Relaxed structures: VCuCl2F

Hydrostatic pressure was applied to VCuCl2F. The atoms and the lattice relaxed at each pressure.

VCuCl2F (C2/m), spin-polarized, unstable to distortion according to a learned potential, relaxed in r2SCAN (VASP):
{"group": "C2/m", "cell": {"a": 8.002, "b": 6.834, "c": 6.739, "beta": 105.03}, "sites": [["Cl", "8j", 0.0729, 0.25, 0.2855], ["Cu", "2c", 0, 0, 0.5], ["Cu", "2d", 0, 0.5, 0.5], ["F", "4i", 0.25, 0.5, 0.9998], ["V", "2a", 0, 0, 0], ["V", "2b", 0, 0.5, 0]]}

VCuCl2F (started in C2/m), spin-polarized, unstable to distortion according to a learned potential, relaxed in PBEsol (GPAW) (doubtful: it relaxed to a cell whose proportions differ from the given one's by over 8%):
{"group": "P2/m", "cell": {"a": 3.97, "b": 3.306, "c": 6.656, "beta": 104.99}, "sites": [["Cl", "2m", 0.3415, 0, 0.7154], ["Cu", "1h", 0.5, 0.5, 0.5], ["F", "1b", 0, 0.5, 0], ["V", "1e", 0.5, 0.5, 0]]}

VCuCl2F (started in C2/m), spin-polarized, unstable to distortion according to a learned potential, relaxed in BLYP (SIESTA):
{"group": "P2/m", "cell": {"a": 4.063, "b": 3.528, "c": 6.999, "beta": 103.84}, "sites": [["Cl", "2m", 0.3561, 0, 0.7203], ["Cu", "1h", 0.5, 0.5, 0.5], ["F", "1b", 0, 0.5, 0], ["V", "1e", 0.5, 0.5, 0]]}

VCuCl2F (C2/m), at 1.5 GPa, spin-polarized, relaxed in r2SCAN (VASP):
{"group": "C2/m", "cell": {"a": 7.958, "b": 6.759, "c": 6.676, "beta": 105.87}, "sites": [["Cl", "8j", 0.0778, 0.25, 0.2875], ["Cu", "2c", 0, 0, 0.5], ["Cu", "2d", 0, 0.5, 0.5], ["F", "4i", 0.25, 0.5, 0.9999], ["V", "2a", 0, 0, 0], ["V", "2b", 0, 0.5, 0]]}

VCuCl2F (started in C2/m), at 1.5 GPa, spin-polarized, relaxed in PBEsol (GPAW) (doubtful: it relaxed to a cell whose proportions differ from the given one's by over 8%):
{"group": "P2/m", "cell": {"a": 3.95, "b": 3.268, "c": 6.605, "beta": 105.77}, "sites": [["Cl", "2m", 0.3315, 0, 0.7136], ["Cu", "1h", 0.5, 0.5, 0.5], ["F", "1b", 0, 0.5, 0], ["V", "1e", 0.5, 0.5, 0]]}

VCuCl2F (started in C2/m), at 1.5 GPa, spin-polarized, relaxed in BLYP (SIESTA):
{"group": "P2/m", "cell": {"a": 4.038, "b": 3.479, "c": 6.908, "beta": 105.22}, "sites": [["Cl", "2m", 0.3415, 0, 0.7171], ["Cu", "1h", 0.5, 0.5, 0.5], ["F", "1b", 0, 0.5, 0], ["V", "1e", 0.5, 0.5, 0]]}

VCuCl2F (C2/m), at 3 GPa, spin-polarized, relaxed in r2SCAN (VASP):
{"group": "C2/m", "cell": {"a": 7.919, "b": 6.69, "c": 6.629, "beta": 106.41}, "sites": [["Cl", "8j", 0.0812, 0.25, 0.2888], ["Cu", "2c", 0, 0, 0.5], ["Cu", "2d", 0, 0.5, 0.5], ["F", "4i", 0.25, 0.5, 0.9999], ["V", "2a", 0, 0, 0], ["V", "2b", 0, 0.5, 0]]}

VCuCl2F (started in C2/m), at 3 GPa, spin-polarized, relaxed in PBEsol (GPAW) (doubtful: it relaxed to a cell whose proportions differ from the given one's by over 8%):
{"group": "P2/m", "cell": {"a": 3.93, "b": 3.231, "c": 6.569, "beta": 106.33}, "sites": [["Cl", "2m", 0.3237, 0, 0.7124], ["Cu", "1h", 0.5, 0.5, 0.5], ["F", "1b", 0, 0.5, 0], ["V", "1e", 0.5, 0.5, 0]]}

VCuCl2F (started in C2/m), at 3 GPa, spin-polarized, relaxed in BLYP (SIESTA):
{"group": "P2/m", "cell": {"a": 4.014, "b": 3.434, "c": 6.846, "beta": 106.12}, "sites": [["Cl", "2m", 0.3321, 0, 0.7151], ["Cu", "1h", 0.5, 0.5, 0.5], ["F", "1b", 0, 0.5, 0], ["V", "1e", 0.5, 0.5, 0]]}

VCuCl2F (C2/m), at 4.5 GPa, spin-polarized, relaxed in r2SCAN (VASP):
{"group": "C2/m", "cell": {"a": 7.883, "b": 6.629, "c": 6.588, "beta": 106.79}, "sites": [["Cl", "8j", 0.0842, 0.25, 0.2898], ["Cu", "2c", 0, 0, 0.5], ["Cu", "2d", 0, 0.5, 0.5], ["F", "4i", 0.2499, 0.5, 0.9996], ["V", "2a", 0, 0, 0], ["V", "2b", 0, 0.5, 0]]}

VCuCl2F (C2/m), at 4.5 GPa, spin-polarized, relaxed in PBEsol (GPAW) (doubtful: it relaxed to a cell whose proportions differ from the given one's by over 8%):
{"group": "C2/m", "cell": {"a": 7.824, "b": 6.392, "c": 6.543, "beta": 106.75}, "sites": [["Cl", "8j", 0.0914, 0.25, 0.2885], ["Cu", "2c", 0, 0, 0.5], ["Cu", "2d", 0, 0.5, 0.5], ["F", "4i", 0.25, 0, 0.9999], ["V", "2a", 0, 0, 0], ["V", "2b", 0, 0.5, 0]]}

VCuCl2F (C2/m), at 4.5 GPa, spin-polarized, relaxed in BLYP (SIESTA):
{"group": "C2/m", "cell": {"a": 7.985, "b": 6.784, "c": 6.798, "beta": 106.62}, "sites": [["Cl", "8j", 0.0877, 0.25, 0.2862], ["Cu", "2c", 0, 0, 0.5], ["Cu", "2d", 0, 0.5, 0.5], ["F", "4i", 0.25, 0, 0.9999], ["V", "2a", 0, 0, 0], ["V", "2b", 0, 0.5, 0]]}

VCuCl2F (C2/m), at 6 GPa, spin-polarized, relaxed in r2SCAN (VASP):
{"group": "C2/m", "cell": {"a": 7.85, "b": 6.571, "c": 6.556, "beta": 107.12}, "sites": [["Cl", "8j", 0.0866, 0.25, 0.2905], ["Cu", "2c", 0, 0, 0.5], ["Cu", "2d", 0, 0.5, 0.5], ["F", "4i", 0.25, 0.5, 0.9999], ["V", "2a", 0, 0, 0], ["V", "2b", 0, 0.5, 0]]}

VCuCl2F (started in C2/m), at 6 GPa, spin-polarized, relaxed in PBEsol (GPAW) (doubtful: it relaxed to a cell whose proportions differ from the given one's by over 8%):
{"group": "P2/m", "cell": {"a": 3.895, "b": 3.163, "c": 6.524, "beta": 107.11}, "sites": [["Cl", "2m", 0.3117, 0, 0.7109], ["Cu", "1h", 0.5, 0.5, 0.5], ["F", "1b", 0, 0.5, 0], ["V", "1e", 0.5, 0.5, 0]]}

VCuCl2F (C2/m), at 6 GPa, spin-polarized, relaxed in BLYP (SIESTA):
{"group": "C2/m", "cell": {"a": 7.946, "b": 6.713, "c": 6.758, "beta": 107.07}, "sites": [["Cl", "8j", 0.0906, 0.25, 0.2872], ["Cu", "2c", 0, 0, 0.5], ["Cu", "2d", 0, 0.5, 0.5], ["F", "4i", 0.25, 0.5, 0], ["V", "2a", 0, 0, 0], ["V", "2b", 0, 0.5, 0]]}
